Relaxed point defects in MgCdZn2Se4 (I-42m)

Each is one defect in a periodic cell, named by the atoms that it adds and removes. Nearby atoms may have rearranged, and its site needn't be the most stable one. Unless it was free, the lattice is the bulk crystal's, which may come from another functional.

One interstitial H atom (Cd6HMg6Se24Zn12, charge +1), loosely relaxed in r2SCAN+rVV10:
49
Lattice="2.8975 -8.6925 -5.8869 2.8975 8.6925 -5.8869 8.6925 -2.8975 5.8869" pbc="T T T"
Zn 5.795 -2.903 -8.848
Zn 8.837 -0.145 -8.735
Zn 5.356 3.345 -8.454
Se 4.292 -4.298 -7.483
Se 7.272 -1.497 -7.461
Se 4.283 1.476 -7.447
Cd 5.915 -5.683 -6.006
Mg 2.923 -2.863 -5.909
Mg 8.688 -2.902 -5.876
Cd 5.838 0.021 -5.865
Cd 11.545 -0.033 -5.894
Mg 8.681 2.878 -5.889
Cd 5.79 5.81 -5.848
Se 4.604 -7.546 -4.548
Se 7.277 -4.298 -4.284
Se 13.073 -4.296 -4.294
Se 4.308 -1.461 -4.327
Se 10.076 -1.475 -4.296
Se 7.297 1.5 -4.292
Se 4.305 4.299 -4.309
H 3.799 -6.714 -3.621
Zn 11.551 -2.897 -2.977
Zn 5.788 -2.85 -2.975
Zn 2.895 0.009 -2.955
Zn 11.527 2.935 -2.959
Zn 8.709 -5.79 -2.945
Zn 8.695 0.02 -2.914
Zn 5.808 2.905 -2.947
Zn 8.705 5.763 -2.934
Se 10.161 -10.168 -1.582
Se 7.208 -7.195 -1.585
Se 4.389 -4.367 -1.588
Se 10.179 -4.375 -1.584
Se 1.428 -1.442 -1.608
Se 7.207 -1.414 -1.588
Se 4.411 1.391 -1.608
Se 10.187 1.423 -1.564
Se 7.2 4.388 -1.57
Mg 11.512 5.705 -0.095
Cd 8.686 -2.899 -0.009
Mg 5.823 0.007 -0.011
Mg 11.544 -0.011 0.04
Cd 8.682 2.902 0.013
Se 10.108 -7.139 1.512
Se 7.182 -4.378 1.552
Se 4.45 -1.448 1.563
Se 10.15 -1.426 1.597
Se 7.203 1.413 1.587
Zn 8.68 -0.002 2.941

One interstitial H atom (Cd16HMg16Se64Zn32, charge -1), loosely relaxed in r2SCAN+rVV10:
129
Lattice="11.59 11.59 0 -11.59 11.59 0 0 11.59 11.7738" pbc="T T T"
Mg 0.014 5.792 0.002
Mg 5.775 5.783 0.001
Mg 0.005 11.584 0.01
Cd -2.898 14.481 0.006
Cd 2.901 14.477 0.004
Mg -0.002 17.396 0.008
Mg -11.537 11.643 0.067
Cd -8.754 14.381 0.068
Se -1.498 4.455 1.526
Se -1.408 21.74 1.544
Se 1.403 7.214 1.587
Se -4.428 7.271 1.556
Se -7.227 10.218 1.576
Se -1.424 10.195 1.576
Se 4.374 10.176 1.572
Se -4.397 13.006 1.585
Se 1.406 13.001 1.59
Se 7.181 12.978 1.577
Se -7.217 15.957 1.56
Se -1.416 15.984 1.584
Se 4.372 15.987 1.565
Se -4.404 18.785 1.58
Se 1.406 18.805 1.582
Se -10.298 13.1 1.702
Zn -2.956 5.84 2.931
Zn 2.921 5.801 2.928
Zn -5.825 8.733 2.938
Zn -0.019 8.707 2.945
Zn 5.771 8.677 2.944
Zn -2.909 11.602 2.945
Zn -8.766 11.659 2.878
Zn -0.006 14.496 2.946
Zn 5.761 14.476 2.931
Zn -2.912 17.387 2.95
Zn 2.898 17.401 2.94
Zn -2.94 23.09 2.904
Zn 2.897 11.582 2.95
Zn -5.816 14.494 2.95
Zn -0.01 20.291 2.952
Zn 11.034 14.989 3.52
Se -1.508 7.323 4.299
Se -4.312 10.115 4.311
Se 1.481 10.105 4.309
Se -7.285 13.068 4.306
Se -1.492 13.088 4.313
Se 4.3 13.065 4.315
Se -10.007 15.938 4.339
Se -4.312 15.896 4.314
Se 1.488 15.906 4.305
Se 7.203 15.92 4.259
Se -7.287 18.878 4.319
Se -1.496 18.87 4.315
Se 4.306 18.886 4.307
Se -4.346 21.658 4.313
Se 1.515 21.673 4.292
Se -1.534 24.454 4.318
H 10.146 15.815 4.638
Mg 8.92 14.679 5.707
Mg -2.904 8.705 5.893
Mg 2.895 8.704 5.9
Cd -0.004 11.592 5.891
Mg -2.905 14.49 5.897
Mg 2.895 14.489 5.886
Cd 11.535 17.338 5.869
Cd -5.8 17.382 5.895
Cd -0.009 17.377 5.894
Cd 5.777 17.383 5.896
Mg -2.904 20.286 5.891
Mg 2.892 20.274 5.892
Cd 0.036 23.11 5.912
Cd -5.731 23.233 5.913
Cd 5.788 23.185 5.889
Mg 2.914 26.066 5.899
Se -4.202 24.792 7.372
Se -1.496 10.114 7.475
Se -4.317 13.087 7.477
Se 1.478 13.089 7.469
Se -7.291 15.909 7.484
Se -1.503 15.901 7.479
Se 4.302 15.89 7.476
Se -10.126 18.883 7.454
Se -4.318 18.881 7.473
Se 1.48 18.865 7.477
Se 7.282 18.87 7.472
Se -7.268 21.727 7.451
Se -1.507 21.681 7.491
Se 4.301 21.69 7.469
Se 1.479 24.669 7.476
Se -1.461 27.512 7.607
Zn 0.02 8.715 8.832
Zn -2.899 11.602 8.842
Zn 2.909 11.605 8.834
Zn -5.804 14.505 8.838
Zn -0.008 14.496 8.848
Zn -8.713 17.416 8.823
Zn -2.915 17.392 8.838
Zn 2.886 17.361 8.843
Zn -5.804 20.309 8.828
Zn -0.02 20.271 8.838
Zn 5.79 20.274 8.827
Zn -2.915 23.248 8.783
Zn 2.886 23.175 8.828
Zn -5.749 26.059 8.795
Zn 0.021 26.076 8.888
Zn -2.903 28.993 8.88
Se -1.4 12.99 10.207
Se -4.396 15.981 10.205
Se 1.422 15.951 10.218
Se -7.21 18.816 10.184
Se -1.418 18.789 10.204
Se 4.378 18.79 10.189
Se -10.182 21.806 10.203
Se -4.384 21.815 10.163
Se 1.401 21.765 10.193
Se 7.198 21.769 10.189
Se -7.194 24.615 10.182
Se -1.405 24.578 10.215
Se 4.379 24.587 10.186
Se -4.394 27.565 10.212
Se 1.432 27.583 10.221
Se -1.393 30.409 10.204
Cd -2.909 20.312 11.746
Mg -5.807 17.408 11.769
Cd -8.698 20.299 11.772
Cd 2.887 20.273 11.769
Cd 8.676 20.266 11.767
Mg -5.805 23.192 11.763
Mg 5.782 23.172 11.763
Cd 8.675 26.046 11.771

One interstitial H atom (Cd16HMg16Se64Zn32, atomic moments summing to 0.6 μB), relaxed in r2SCAN+rVV10:
129
Lattice="11.59 11.59 0 -11.59 11.59 0 0 11.59 11.7738" pbc="T T T"
Mg 5.799 5.803 0.001
Cd 8.679 14.476 0.005
Cd -2.889 20.286 0.014
Se -9.759 12.584 1.201
Se -1.496 4.474 1.557
Se -4.385 7.196 1.557
Se 1.401 7.21 1.576
Se -7.088 10.087 1.561
Se -1.411 10.177 1.568
Se 4.379 10.177 1.574
Se -4.383 12.997 1.575
Se 1.408 12.997 1.579
Se 7.184 13.007 1.584
Se -7.212 15.985 1.586
Se -1.404 15.976 1.568
Se 4.378 15.981 1.573
Se -4.378 18.794 1.582
Se 1.418 18.808 1.576
Se -1.409 21.795 1.594
H -10.864 13.684 2.135
Zn 2.882 5.81 2.943
Zn -0.016 8.684 2.94
Zn 5.796 8.692 2.936
Zn -2.889 11.588 2.937
Zn 2.89 11.582 2.942
Zn 8.672 11.611 2.95
Zn -5.791 14.482 2.932
Zn 0.004 14.491 2.939
Zn 5.776 14.497 2.949
Zn -2.884 17.384 2.941
Zn 2.904 17.397 2.941
Zn 0.014 20.292 2.939
Zn -8.538 11.457 2.966
Zn 8.647 17.424 2.955
Zn 5.854 20.234 2.962
Zn 11.39 14.681 3.078
Se -1.501 7.292 4.314
Se -4.293 10.105 4.309
Se 1.482 10.091 4.297
Se -7.275 13.076 4.305
Se -1.479 13.076 4.302
Se 4.301 13.073 4.307
Se -10.106 15.942 4.337
Se -4.303 15.896 4.294
Se 1.495 15.903 4.297
Se 7.267 15.908 4.309
Se -7.275 18.87 4.295
Se -1.472 18.876 4.302
Se 4.315 18.877 4.315
Se -4.307 21.688 4.297
Se 1.504 21.703 4.305
Se -1.552 24.678 4.359
Mg -2.895 8.703 5.894
Mg 2.905 8.69 5.87
Cd -5.784 11.587 5.889
Cd 0.004 11.578 5.882
Mg -8.703 14.491 5.874
Mg -2.891 14.489 5.879
Mg 2.897 14.492 5.883
Mg 8.659 14.517 5.915
Cd -5.792 17.379 5.879
Cd 0.001 17.374 5.885
Cd 5.786 17.385 5.896
Cd 11.575 17.404 5.901
Mg -2.888 20.286 5.878
Mg 2.899 20.284 5.891
Cd -5.787 23.177 5.878
Cd 0.007 23.2 5.874
Se -10.081 18.862 7.449
Se -7.266 21.678 7.449
Se -1.484 10.103 7.47
Se -4.297 13.078 7.462
Se 1.495 13.07 7.461
Se -7.28 15.889 7.453
Se -1.478 15.887 7.47
Se 4.303 15.897 7.471
Se -4.295 18.866 7.453
Se 1.489 18.869 7.462
Se 7.284 18.876 7.465
Se -1.474 21.698 7.451
Se 4.31 21.697 7.467
Se -4.298 24.657 7.458
Se 1.487 24.681 7.463
Se -1.496 27.503 7.477
Zn 0.005 8.66 8.79
Zn -2.892 11.592 8.829
Zn -5.791 14.486 8.818
Zn 0.014 14.474 8.827
Zn 5.826 14.494 8.798
Zn -8.677 17.378 8.822
Zn -2.891 17.379 8.824
Zn 2.898 17.391 8.829
Zn 8.692 17.398 8.842
Zn -5.778 20.275 8.821
Zn 0.008 20.292 8.817
Zn 5.804 20.291 8.828
Zn -8.674 23.167 8.808
Zn -2.881 23.177 8.821
Zn 2.897 23.188 8.822
Zn 0.002 26.093 8.826
Se -10.153 21.704 10.119
Se -7.136 24.567 10.12
Se -1.405 13.004 10.198
Se -4.381 15.969 10.183
Se 1.408 15.977 10.197
Se -7.192 18.789 10.177
Se -1.398 18.797 10.173
Se 4.391 18.799 10.188
Se -4.364 21.764 10.178
Se 1.414 21.776 10.187
Se 7.215 21.773 10.198
Se -1.403 24.596 10.183
Se 4.387 24.595 10.184
Se -4.384 27.569 10.194
Se 1.417 27.574 10.19
Se -1.405 30.395 10.193
Cd 3.006 14.526 11.672
Mg 11.575 23.067 11.674
Mg -5.798 17.375 11.758
Mg -0.003 17.397 11.769
Cd -8.675 20.284 11.767
Cd -2.89 20.267 11.763
Cd 2.894 20.277 11.765
Mg -5.776 23.175 11.756
Mg 0.001 23.183 11.766
Mg 5.787 23.18 11.768
Cd -2.895 26.073 11.765
Cd 2.894 26.071 11.769
Mg 0.009 28.985 11.771

One interstitial Li atom (Cd16LiMg16Se64Zn32, charge +1), relaxed in r2SCAN+rVV10:
129
Lattice="11.59 11.59 0 -11.59 11.59 0 0 11.59 11.7738" pbc="T T T"
Mg -5.794 5.798 0.007
Mg 0 5.796 0.003
Cd -2.897 8.687 0.009
Mg -5.795 11.592 0.002
Mg -0.002 11.59 0.007
Mg 5.782 11.602 0
Cd -8.692 14.482 0
Cd 2.898 14.481 0.002
Se -1.412 4.39 1.582
Se -4.389 7.206 1.585
Se 1.404 7.205 1.586
Se -7.203 10.183 1.581
Se -1.411 10.183 1.582
Se 4.369 10.187 1.57
Se -10.187 12.997 1.579
Se -4.389 12.998 1.586
Se 1.409 13 1.584
Se 7.196 13.014 1.573
Se -7.203 15.981 1.577
Se -1.403 15.96 1.568
Se 4.383 15.976 1.581
Se -4.376 18.806 1.571
Se 1.423 18.788 1.572
Se -1.422 21.762 1.567
Zn 0.003 2.91 2.933
Zn -2.901 5.8 2.944
Zn 2.885 5.789 2.936
Zn -5.795 8.693 2.944
Zn -0.008 8.693 2.944
Zn -8.682 11.599 2.933
Zn -2.899 11.586 2.945
Zn 2.883 11.59 2.95
Zn -5.805 14.478 2.936
Zn 5.792 14.502 2.948
Zn -2.893 17.293 2.948
Li -2.895 20.279 2.878
Zn 0.088 20.278 2.948
Zn 5.701 8.695 2.95
Zn 8.686 11.68 2.953
Zn -0.001 14.472 2.95
Zn 2.912 17.385 2.951
Se -1.489 7.283 4.306
Se -4.306 10.1 4.302
Se 1.485 10.101 4.305
Se -7.283 13.078 4.307
Se -1.487 13.074 4.309
Se 4.309 13.077 4.303
Se -10.102 15.896 4.303
Se -4.319 15.885 4.315
Se 1.489 15.897 4.299
Se 7.283 15.901 4.305
Se -7.294 18.858 4.321
Se -1.478 18.863 4.328
Se 4.312 18.873 4.31
Se -4.317 21.701 4.327
Se 1.501 21.706 4.313
Se -1.474 24.681 4.319
Cd -0.003 5.792 5.88
Mg -2.899 8.693 5.88
Mg 2.884 8.698 5.888
Cd -5.792 11.582 5.88
Cd 0.001 11.585 5.887
Cd 5.741 11.639 5.95
Mg -8.694 14.489 5.884
Mg -2.894 14.476 5.887
Mg 2.898 14.488 5.89
Mg 8.688 14.502 5.888
Cd 0.056 17.324 5.95
Cd -5.8 17.372 5.903
Cd 5.795 17.38 5.888
Mg 2.91 20.281 5.887
Cd 0.007 23.181 5.9
Mg -2.897 20.283 5.978
Se -1.491 10.102 7.465
Se -4.316 13.082 7.461
Se 1.486 13.079 7.466
Se -7.291 15.893 7.474
Se -1.502 15.891 7.477
Se 4.305 15.898 7.47
Se -10.102 18.867 7.46
Se -4.321 18.86 7.49
Se 1.493 18.885 7.474
Se 7.282 18.876 7.463
Se -7.291 21.68 7.478
Se -1.474 21.705 7.492
Se 4.302 21.699 7.465
Se -4.297 24.675 7.475
Se 1.49 24.674 7.47
Se -1.485 27.486 7.465
Zn 0.013 8.701 8.806
Zn -2.892 11.604 8.807
Zn 2.893 11.595 8.834
Zn 0.004 14.486 8.835
Zn 5.789 14.49 8.834
Zn 2.896 17.38 8.835
Zn 8.684 17.375 8.809
Zn 5.783 20.278 8.81
Zn 2.894 23.18 8.831
Zn -0.002 26.078 8.831
Zn 5.793 26.078 8.832
Zn 2.894 28.975 8.831
Zn -2.897 17.38 8.851
Zn -5.797 20.283 8.851
Zn 0.005 20.28 8.853
Zn -2.9 23.181 8.85
Se -1.414 13 10.192
Se -4.391 15.975 10.199
Se 1.41 15.975 10.198
Se -7.204 18.788 10.194
Se -1.409 18.795 10.198
Se 4.387 18.8 10.191
Se -10.179 21.765 10.195
Se -4.383 21.769 10.202
Se 1.411 21.776 10.2
Se 7.175 21.804 10.162
Se -7.205 24.589 10.193
Se -1.403 24.589 10.194
Se 4.383 24.591 10.19
Se -4.378 27.565 10.194
Se 1.414 27.561 10.193
Se -1.375 30.354 10.157
Cd 8.692 20.277 11.621
Mg 0.021 11.61 11.746
Mg 5.776 17.365 11.746
Cd -2.89 14.497 11.77
Cd -8.675 20.285 11.769
Cd 2.882 20.268 11.77
Cd -2.905 26.056 11.769
Mg 0.013 28.964 11.771

One interstitial Cu atom (Cd6CuMg6Se24Zn12, charge +3, atomic moments summing to 1.5 μB), relaxed in r2SCAN+rVV10:
49
Lattice="2.8975 -8.6925 -5.8869 2.8975 8.6925 -5.8869 8.6925 -2.8975 5.8869" pbc="T T T"
Zn 5.902 -2.902 -8.808
Zn 5.796 2.901 -8.808
Se 7.295 -1.468 -7.452
Se 4.332 -4.326 -7.445
Se 4.334 1.495 -7.438
Mg 8.696 -2.899 -5.879
Cd 5.815 0.011 -5.856
Mg 2.919 2.913 -5.87
Mg 8.689 2.882 -5.873
Cd 5.857 -5.927 -5.763
Mg 2.924 -2.907 -5.757
Se 4.26 -7.327 -4.28
Se 7.285 -4.317 -4.304
Se 13.044 -4.337 -4.271
Se 4.361 -1.48 -4.269
Se 10.106 -1.478 -4.318
Se 7.287 1.486 -4.285
Se 4.34 4.33 -4.314
Zn 5.801 -8.711 -2.955
Cu 11.574 -5.866 -2.97
Zn 8.711 0.008 -2.955
Zn 5.808 2.912 -2.955
Zn 8.616 -5.811 -2.921
Zn 5.8 -2.931 -2.916
Zn 11.592 -2.773 -2.922
Zn 2.922 -0.04 -2.912
Zn 11.605 2.888 -2.93
Se 10.171 -10.204 -1.574
Se 7.199 -7.235 -1.578
Se 4.393 -4.401 -1.577
Se 10.21 -4.401 -1.576
Se 7.261 -1.451 -1.608
Se 1.425 -1.436 -1.578
Se 4.388 1.428 -1.6
Se 10.205 1.387 -1.594
Se 7.193 4.414 -1.609
Mg 5.797 -0.046 -0.072
Cd 8.692 2.901 -0.139
Cd 8.708 -8.691 0.007
Cd 2.942 -2.884 0.004
Cd 8.638 -2.854 0.109
Se 10.169 -7.235 1.602
Se 7.215 -4.417 1.594
Se 4.42 -1.394 1.574
Se 10.236 -1.439 1.589
Se 7.236 1.39 1.584
Zn 5.806 -2.904 2.923
Zn 8.732 -0.123 2.97
Mg 8.704 -2.924 5.859

One interstitial Cu atom (Cd6CuMg6Se24Zn12, charge -1), relaxed in r2SCAN+rVV10:
49
Lattice="2.8975 -8.6925 -5.8869 2.8975 8.6925 -5.8869 8.6925 -2.8975 5.8869" pbc="T T T"
Zn 5.718 -2.708 -8.938
Zn 8.683 -0.008 -8.802
Se 7.283 -1.523 -7.464
Se 4.273 1.583 -7.461
Se 4.343 -4.333 -7.348
Mg 8.761 -3.034 -6.001
Cd 5.743 0.008 -5.961
Mg 8.646 2.942 -5.882
Cd 5.742 5.773 -5.869
Cd 5.857 -5.82 -5.801
Se 10.036 -1.488 -4.43
Se 7.198 1.503 -4.391
Se 4.318 -7.28 -4.285
Se 7.268 -4.223 -4.298
Se 13.032 -4.025 -4.319
Se 4.3 -1.475 -4.338
Se 4.408 4.232 -4.213
Cu 1.987 3.82 -3.776
Zn 8.622 0.002 -3.128
Zn 2.89 -5.768 -2.966
Zn 5.776 -2.841 -2.952
Zn 11.523 -2.732 -2.962
Zn 8.578 -5.728 -2.906
Zn 2.885 -0.05 -2.937
Zn 8.618 5.7 -2.863
Zn 5.935 2.914 -2.813
Se 10.148 1.415 -1.92
Se 10.164 -10.15 -1.651
Se 4.363 -4.341 -1.605
Se 10.167 -4.327 -1.621
Se 1.37 -1.449 -1.585
Se 7.175 -1.331 -1.614
Se 4.344 1.407 -1.591
Se 7.154 -7.184 -1.536
Se 7.442 4.169 -1.39
Mg 11.603 -11.503 -0.062
Mg 11.576 -5.731 -0.054
Cd 8.673 -2.821 -0.071
Mg 11.474 0.169 -0.143
Cd 8.702 -8.69 -0.027
Mg 5.684 -0.029 0.001
Cd 9.292 2.318 0.506
Se 10.217 -7.188 1.499
Se 7.191 -4.297 1.502
Se 4.339 -1.47 1.621
Se 10.224 -1.477 1.58
Se 6.931 1.482 1.557
Zn 8.689 -5.756 2.79
Zn 8.502 0.115 2.83

One interstitial Cu atom (Cd6CuMg6Se24Zn12, atomic moments summing to 0.5 μB), relaxed in r2SCAN+rVV10:
49
Lattice="2.8975 -8.6925 -5.8869 2.8975 8.6925 -5.8869 8.6925 -2.8975 5.8869" pbc="T T T"
Zn 5.804 -2.707 -8.829
Se 4.356 1.499 -7.494
Se 4.292 -4.291 -7.407
Se 7.346 -1.503 -7.426
Cd 5.814 -5.793 -5.854
Mg 8.778 -3.012 -5.935
Cd 5.806 -0.007 -5.903
Cd 5.755 5.812 -5.909
Se 10.068 -1.48 -4.371
Se 7.243 1.521 -4.354
Se 4.326 -7.285 -4.31
Se 7.254 -4.251 -4.315
Se 13.076 -4.152 -4.292
Se 4.284 -1.458 -4.34
Se 4.342 4.281 -4.265
Cu 1.902 3.905 -3.853
Zn 8.638 0.004 -3.055
Zn 2.917 -5.772 -2.984
Zn 5.759 -2.857 -2.97
Zn 11.554 -2.794 -2.96
Zn 2.884 0.014 -2.967
Zn 5.802 -8.691 -2.939
Zn 8.601 -5.737 -2.925
Zn 5.87 2.905 -2.86
Zn 8.622 5.699 -2.882
Se 10.214 1.377 -1.807
Se 10.125 -10.194 -1.587
Se 7.168 -7.185 -1.562
Se 4.362 -4.348 -1.603
Se 10.148 -4.321 -1.62
Se 1.387 -1.401 -1.613
Se 7.154 -1.346 -1.622
Se 4.344 1.423 -1.594
Se 7.38 4.182 -1.427
Mg 11.597 0.043 -0.152
Cd 8.633 -2.837 -0.069
Cd 8.676 -8.667 -0.007
Mg 5.766 -5.752 -0.013
Mg 11.538 -5.716 -0.035
Mg 5.696 -0.025 -0.004
Cd 9.038 2.539 0.267
Se 10.205 -7.193 1.525
Se 7.194 -4.327 1.532
Se 10.174 -1.4 1.547
Se 4.352 -1.47 1.612
Se 7.014 1.428 1.589
Zn 8.701 -5.753 2.837
Zn 8.489 0.025 2.927
Mg 8.708 -2.851 5.853

One interstitial Cu atom (Cd6CuMg6Se24Zn12, charge +2, atomic moments summing to 0.8 μB), relaxed in r2SCAN+rVV10:
49
Lattice="2.8975 -8.6925 -5.8869 2.8975 8.6925 -5.8869 8.6925 -2.8975 5.8869" pbc="T T T"
Zn 5.927 -2.892 -8.817
Zn 5.784 2.909 -8.819
Se 4.322 -4.296 -7.465
Se 4.325 1.484 -7.452
Se 7.301 -1.459 -7.445
Mg 8.7 -2.892 -5.895
Cd 5.81 0.012 -5.869
Mg 2.917 2.908 -5.893
Mg 8.671 2.893 -5.886
Cd 5.835 -5.889 -5.786
Mg 2.903 -2.897 -5.778
Se 4.258 -7.305 -4.297
Se 7.265 -4.287 -4.321
Se 13.091 -4.326 -4.298
Se 4.331 -1.462 -4.284
Se 10.104 -1.489 -4.316
Se 7.284 1.485 -4.294
Se 4.333 4.318 -4.326
Zn 5.791 -8.697 -2.961
Cu 11.595 -5.808 -3.036
Zn 8.706 0.007 -2.964
Zn 5.807 2.906 -2.966
Zn 8.562 -5.792 -2.922
Zn 5.77 -2.912 -2.929
Zn 11.593 -2.807 -2.938
Zn 2.889 -0.021 -2.927
Se 10.156 -10.182 -1.591
Se 7.176 -7.225 -1.569
Se 4.377 -4.389 -1.581
Se 10.177 -4.406 -1.583
Se 1.415 -1.426 -1.584
Se 7.23 -1.428 -1.61
Se 4.364 1.442 -1.61
Se 10.201 1.389 -1.596
Se 7.189 4.411 -1.61
Mg 5.768 -0.018 -0.076
Cd 8.696 2.908 -0.145
Cd 8.69 -8.683 0.004
Cd 2.93 -2.877 -0.003
Cd 8.614 -2.844 0.091
Se 10.161 -7.223 1.59
Se 7.199 -4.409 1.583
Se 4.407 -1.378 1.566
Se 10.206 -1.413 1.573
Se 7.19 1.435 1.576
Zn 8.698 -5.797 2.945
Zn 5.791 -2.895 2.912
Zn 8.695 -0.079 2.947
Mg 8.714 -2.886 5.823

One interstitial Cu atom (Cd16CuMg16Se64Zn32, charge +1), relaxed in r2SCAN+rVV10:
129
Lattice="11.59 11.59 0 -11.59 11.59 0 0 11.59 11.7738" pbc="T T T"
Mg -5.792 5.8 0.003
Mg -0.002 5.798 0.001
Cd -2.898 8.687 0.005
Mg -5.793 11.59 0.001
Mg -0.004 11.588 0.002
Mg 5.783 11.601 0
Cd -8.694 14.482 0.001
Cd 2.898 14.482 -0.001
Se -1.412 4.392 1.582
Se -4.387 7.206 1.583
Se 1.401 7.204 1.586
Se -7.201 10.184 1.582
Se -1.411 10.181 1.579
Se 4.369 10.185 1.569
Se -10.187 12.998 1.582
Se -4.387 12.995 1.585
Se 1.408 12.998 1.581
Se 7.194 13.015 1.572
Se -7.204 15.979 1.577
Se -1.403 15.962 1.566
Se 4.385 15.978 1.577
Se -4.403 18.779 1.581
Se 1.422 18.79 1.572
Se -1.399 21.787 1.577
Cu -2.89 20.274 2.821
Zn 0.002 2.912 2.937
Zn -2.898 5.804 2.944
Zn 2.882 5.787 2.936
Zn -5.789 8.694 2.943
Zn -0.01 8.693 2.943
Zn -8.678 11.6 2.936
Zn -2.896 11.584 2.943
Zn 2.881 11.589 2.947
Zn -5.802 14.475 2.936
Zn -0.002 14.47 2.945
Zn 5.792 14.506 2.948
Zn -2.887 17.3 2.949
Zn 2.916 17.388 2.947
Zn 5.703 8.693 2.951
Zn 8.684 11.678 2.951
Zn 0.087 20.281 2.951
Se -1.489 7.285 4.308
Se -4.304 10.102 4.304
Se 1.482 10.102 4.304
Se -7.281 13.08 4.308
Se -1.487 13.074 4.308
Se 4.309 13.077 4.298
Se -10.103 15.896 4.305
Se -4.317 15.886 4.314
Se 1.491 15.896 4.292
Se 7.283 15.904 4.304
Se -7.298 18.858 4.321
Se -1.473 18.862 4.323
Se 4.315 18.875 4.308
Se -4.318 21.699 4.315
Se 1.503 21.708 4.315
Se -1.477 24.681 4.32
Cd -0.004 5.793 5.882
Mg -2.898 8.695 5.883
Mg 2.88 8.696 5.887
Cd -5.792 11.582 5.882
Cd -0.002 11.584 5.888
Mg -8.693 14.489 5.885
Mg -2.897 14.474 5.886
Mg 2.898 14.488 5.885
Mg 8.689 14.505 5.887
Cd -5.8 17.373 5.9
Cd 5.795 17.381 5.889
Mg -2.897 20.284 5.944
Mg 2.913 20.284 5.886
Cd 0.004 23.181 5.899
Cd 5.732 11.645 5.956
Cd 0.068 17.309 5.96
Se -1.491 10.102 7.469
Se -4.314 13.079 7.464
Se 1.488 13.08 7.463
Se -7.289 15.893 7.473
Se -1.505 15.891 7.478
Se 4.303 15.896 7.468
Se -10.104 18.868 7.464
Se -4.316 18.866 7.476
Se 1.492 18.889 7.472
Se 7.282 18.876 7.465
Se -7.292 21.678 7.477
Se -1.483 21.7 7.481
Se 4.305 21.699 7.469
Se -4.296 24.674 7.471
Se 1.49 24.673 7.468
Se -1.485 27.487 7.468
Zn 0.01 8.7 8.814
Zn -2.893 11.601 8.814
Zn 2.897 11.599 8.83
Zn -5.794 14.489 8.832
Zn 0.009 14.489 8.831
Zn 5.787 14.485 8.829
Zn -8.693 17.385 8.83
Zn -2.901 17.388 8.846
Zn 2.894 17.378 8.83
Zn 8.684 17.376 8.813
Zn -5.792 20.282 8.846
Zn -0.001 20.285 8.846
Zn 5.786 20.278 8.814
Zn -2.898 23.18 8.845
Zn 2.894 23.182 8.831
Zn 0.002 26.078 8.831
Se -1.415 13.007 10.187
Se -4.389 15.977 10.196
Se 1.41 15.976 10.197
Se -7.202 18.79 10.191
Se -1.409 18.796 10.194
Se 4.379 18.802 10.186
Se -10.172 21.766 10.191
Se -4.384 21.771 10.198
Se 1.409 21.775 10.196
Se 7.182 21.795 10.176
Se -7.204 24.59 10.193
Se -1.403 24.589 10.191
Se 4.385 24.591 10.189
Se -4.379 27.558 10.189
Se 1.413 27.565 10.193
Se -1.386 30.363 10.17
Mg 0.035 11.626 11.725
Mg 5.759 17.35 11.723
Cd 8.69 20.277 11.664
Cd -2.893 14.499 11.772
Cd -8.674 20.284 11.771
Cd 2.879 20.271 11.772
Cd -2.903 26.055 11.771
Mg 0.011 28.968 11.771

One interstitial N atom (Cd6Mg6NSe24Zn12, charge -3), loosely relaxed in r2SCAN+rVV10:
49
Lattice="2.8975 -8.6925 -5.8869 2.8975 8.6925 -5.8869 8.6925 -2.8975 5.8869" pbc="T T T"
Zn 4.341 -3.279 -8.684
Se 7.518 -1.041 -7.609
Se 4.295 1.546 -7.532
Se 5.716 -3.541 -6.763
Mg 3.175 -3.207 -6.095
Mg 8.224 -2.888 -6.009
Cd 5.779 -0.064 -5.971
Cd 11.573 -0.048 -5.876
Cd 5.711 5.7 -5.867
Mg 2.896 8.643 -5.859
Cd 6.095 -5.802 -5.628
Se 4.316 -7.214 -4.378
Se 12.899 -4.31 -4.365
Se 9.961 -1.499 -4.427
Se 7.228 1.563 -4.381
Se 4.274 -1.491 -4.304
Se 4.109 4.382 -4.34
Se 7.64 -4.41 -3.995
Zn 5.906 -2.97 -3.123
Zn 5.636 2.967 -3.092
Zn 6.064 -8.397 -2.963
Zn 2.915 -5.742 -2.956
Zn 11.467 -2.789 -2.995
Zn 2.829 -0.005 -3.039
Zn 8.661 0.052 -3.05
Zn 8.564 5.779 -2.978
Zn 9.752 -6.176 -2.519
N 11.472 -6.984 -1.993
Se 7.194 -1.4 -1.702
Se 4.26 1.443 -1.697
Se 10.148 1.446 -1.659
Se 6.985 4.46 -1.667
Se 10.093 -10.315 -1.573
Se 7.546 -7.02 -1.606
Se 4.422 -4.352 -1.601
Se 1.393 -1.428 -1.599
Se 10.385 -4.111 -1.296
Mg 5.635 -0.076 -0.268
Cd 8.521 2.959 -0.18
Mg 5.861 -5.835 -0.1
Cd 8.616 -2.77 0.016
Mg 11.552 0.011 -0.041
Se 7.075 1.297 1.171
Se 10.217 -7.186 1.525
Se 7.162 -4.366 1.546
Se 4.354 -1.391 1.47
Se 10.094 -1.306 1.626
Zn 8.704 -5.789 2.869
Zn 8.48 0.058 2.955
